Relaxed structures from a DFT study of CH3N(C)CH3 adsorbed on Rh(111)

They can include metastable forms and reference structures, such as a clean host or a free molecule. Learned potentials proposed many of the starting structures, and made any amorphous part.

A slab (C3H6NRh64), relaxed in rev-vdW-DF2 with the first 32 atoms held:
74
Lattice="10.7803 0 0 -5.3901 9.336 0 0 0 25" pbc="T T F"
Rh 0 1.556 6
Rh 2.695 1.556 6
Rh 5.39 1.556 6
Rh 8.085 1.556 6
Rh -1.347 3.89 6
Rh 1.347 3.89 6
Rh 4.043 3.89 6
Rh 6.738 3.89 6
Rh -2.695 6.224 6
Rh 0 6.224 6
Rh 2.695 6.224 6
Rh 5.39 6.224 6
Rh -4.043 8.558 6
Rh -1.348 8.558 6
Rh 1.348 8.558 6
Rh 4.043 8.558 6
Rh 1.347 0.778 8.2
Rh 4.043 0.778 8.2
Rh 6.738 0.778 8.2
Rh 9.433 0.778 8.2
Rh 0 3.112 8.2
Rh 2.695 3.112 8.2
Rh 5.39 3.112 8.2
Rh 8.085 3.112 8.2
Rh -1.347 5.446 8.2
Rh 1.347 5.446 8.2
Rh 4.043 5.446 8.2
Rh 6.738 5.446 8.2
Rh -2.695 7.78 8.2
Rh 0 7.78 8.2
Rh 2.695 7.78 8.2
Rh 5.39 7.78 8.2
Rh 2.687 0.003 10.366
Rh 5.386 0.004 10.363
Rh 8.079 0.003 10.37
Rh 10.775 -0.001 10.367
Rh 1.343 2.337 10.366
Rh 4.045 2.34 10.371
Rh 6.727 2.338 10.361
Rh 9.425 2.338 10.365
Rh -0.007 4.67 10.369
Rh 2.697 4.672 10.366
Rh 5.385 4.672 10.361
Rh 8.073 4.672 10.367
Rh -1.357 7.002 10.364
Rh 1.345 7.004 10.363
Rh 4.035 6.998 10.362
Rh 6.733 6.995 10.373
Rh 5.382 1.523 12.528
Rh -0.01 1.561 12.532
Rh 2.684 1.56 12.535
Rh 8.077 1.56 12.539
Rh -1.355 3.893 12.538
Rh 1.341 3.89 12.534
Rh -2.672 6.244 12.531
Rh -0.011 6.226 12.532
Rh 2.65 6.249 12.527
Rh -4.054 8.564 12.537
Rh -1.357 8.562 12.53
Rh 1.338 8.564 12.533
Rh 4.038 8.563 12.537
Rh 3.999 3.878 12.602
Rh 6.766 3.872 12.613
Rh 5.378 6.265 12.613
C 5.442 4.702 13.84
N 5.329 4.638 15.176
H 6.25 2.76 15.264
H 4.169 6.379 15.26
C 5.965 3.573 15.944
C 4.728 5.725 15.942
H 6.87 3.952 16.449
H 5.511 6.318 16.446
H 5.26 3.196 16.701
H 4.048 5.306 16.699

A slab (C3H6NRh64), relaxed in rev-vdW-DF2 with the first 32 atoms held:
74
Lattice="10.7803 0 0 -5.3901 9.336 0 0 0 25" pbc="T T F"
Rh 0 1.556 6
Rh 2.695 1.556 6
Rh 5.39 1.556 6
Rh 8.085 1.556 6
Rh -1.347 3.89 6
Rh 1.347 3.89 6
Rh 4.043 3.89 6
Rh 6.738 3.89 6
Rh -2.695 6.224 6
Rh 0 6.224 6
Rh 2.695 6.224 6
Rh 5.39 6.224 6
Rh -4.043 8.558 6
Rh -1.348 8.558 6
Rh 1.348 8.558 6
Rh 4.043 8.558 6
Rh 1.347 0.778 8.2
Rh 4.043 0.778 8.2
Rh 6.738 0.778 8.2
Rh 9.433 0.778 8.2
Rh 0 3.112 8.2
Rh 2.695 3.112 8.2
Rh 5.39 3.112 8.2
Rh 8.085 3.112 8.2
Rh -1.347 5.446 8.2
Rh 1.347 5.446 8.2
Rh 4.043 5.446 8.2
Rh 6.738 5.446 8.2
Rh -2.695 7.78 8.2
Rh 0 7.78 8.2
Rh 2.695 7.78 8.2
Rh 5.39 7.78 8.2
Rh 2.691 0.003 10.366
Rh 5.393 0.007 10.371
Rh 8.075 0.004 10.361
Rh 10.773 0.004 10.365
Rh 1.341 2.337 10.369
Rh 4.045 2.338 10.366
Rh 6.732 2.338 10.361
Rh 9.421 2.338 10.367
Rh -0.009 4.668 10.364
Rh 2.693 4.67 10.363
Rh 5.383 4.665 10.362
Rh 8.081 4.661 10.373
Rh -1.356 7.005 10.366
Rh 1.343 7.006 10.363
Rh 4.036 7.005 10.37
Rh 6.733 7.002 10.367
Rh -0.007 1.559 12.538
Rh 2.689 1.556 12.535
Rh -1.324 3.91 12.531
Rh 1.337 3.893 12.532
Rh 3.998 3.915 12.527
Rh -2.706 6.231 12.537
Rh -0.009 6.228 12.53
Rh 2.686 6.23 12.533
Rh 5.386 6.229 12.537
Rh 1.34 8.525 12.528
Rh -4.052 8.563 12.532
Rh -1.358 8.562 12.536
Rh 4.035 8.562 12.539
Rh 5.348 1.545 12.604
Rh 8.114 1.538 12.612
Rh 6.726 3.932 12.612
C 6.792 2.369 13.84
N 6.688 2.311 15.177
H 7.605 0.43 15.269
H 5.529 4.053 15.266
C 7.338 1.253 15.944
C 6.104 3.407 15.942
H 8.256 1.636 16.423
H 6.897 4.006 16.421
H 6.649 0.89 16.722
H 5.441 2.998 16.72

A slab (C3H6NRh64), relaxed in rev-vdW-DF2 with the first 32 atoms held:
74
Lattice="10.7803 0 0 -5.3901 9.336 0 0 0 25" pbc="T T F"
Rh 0 1.556 6
Rh 2.695 1.556 6
Rh 5.39 1.556 6
Rh 8.085 1.556 6
Rh -1.347 3.89 6
Rh 1.347 3.89 6
Rh 4.043 3.89 6
Rh 6.738 3.89 6
Rh -2.695 6.224 6
Rh 0 6.224 6
Rh 2.695 6.224 6
Rh 5.39 6.224 6
Rh -4.043 8.558 6
Rh -1.348 8.558 6
Rh 1.348 8.558 6
Rh 4.043 8.558 6
Rh 1.347 0.778 8.2
Rh 4.043 0.778 8.2
Rh 6.738 0.778 8.2
Rh 9.433 0.778 8.2
Rh 0 3.112 8.2
Rh 2.695 3.112 8.2
Rh 5.39 3.112 8.2
Rh 8.085 3.112 8.2
Rh -1.347 5.446 8.2
Rh 1.347 5.446 8.2
Rh 4.043 5.446 8.2
Rh 6.738 5.446 8.2
Rh -2.695 7.78 8.2
Rh 0 7.78 8.2
Rh 2.695 7.78 8.2
Rh 5.39 7.78 8.2
Rh 2.689 0.006 10.366
Rh 5.386 0.008 10.364
Rh 8.08 0.005 10.369
Rh 10.776 0.003 10.366
Rh 1.345 2.339 10.367
Rh 4.046 2.342 10.373
Rh 6.728 2.342 10.367
Rh 9.426 2.339 10.365
Rh -0.006 4.672 10.37
Rh 2.695 4.676 10.362
Rh 5.384 4.671 10.361
Rh 8.077 4.675 10.361
Rh -1.353 7.004 10.363
Rh 1.345 7.003 10.363
Rh 4.04 6.998 10.366
Rh 6.733 6.997 10.371
Rh 5.385 1.526 12.531
Rh -0.009 1.562 12.532
Rh 2.684 1.563 12.537
Rh 8.079 1.561 12.538
Rh -1.355 3.895 12.539
Rh 1.341 3.892 12.537
Rh -2.67 6.248 12.528
Rh -0.009 6.229 12.533
Rh 2.651 6.251 12.527
Rh -4.051 8.565 12.535
Rh -1.355 8.564 12.53
Rh 1.34 8.566 12.532
Rh 4.04 8.564 12.535
Rh 4.001 3.88 12.613
Rh 6.767 3.874 12.613
Rh 5.379 6.267 12.602
C 5.387 4.605 13.84
N 5.385 4.73 15.177
H 3.298 4.878 15.262
H 7.473 4.861 15.267
C 4.142 4.703 15.941
C 6.625 4.706 15.946
H 4.013 3.721 16.429
H 6.743 3.732 16.451
H 4.17 5.488 16.712
H 6.602 5.505 16.703
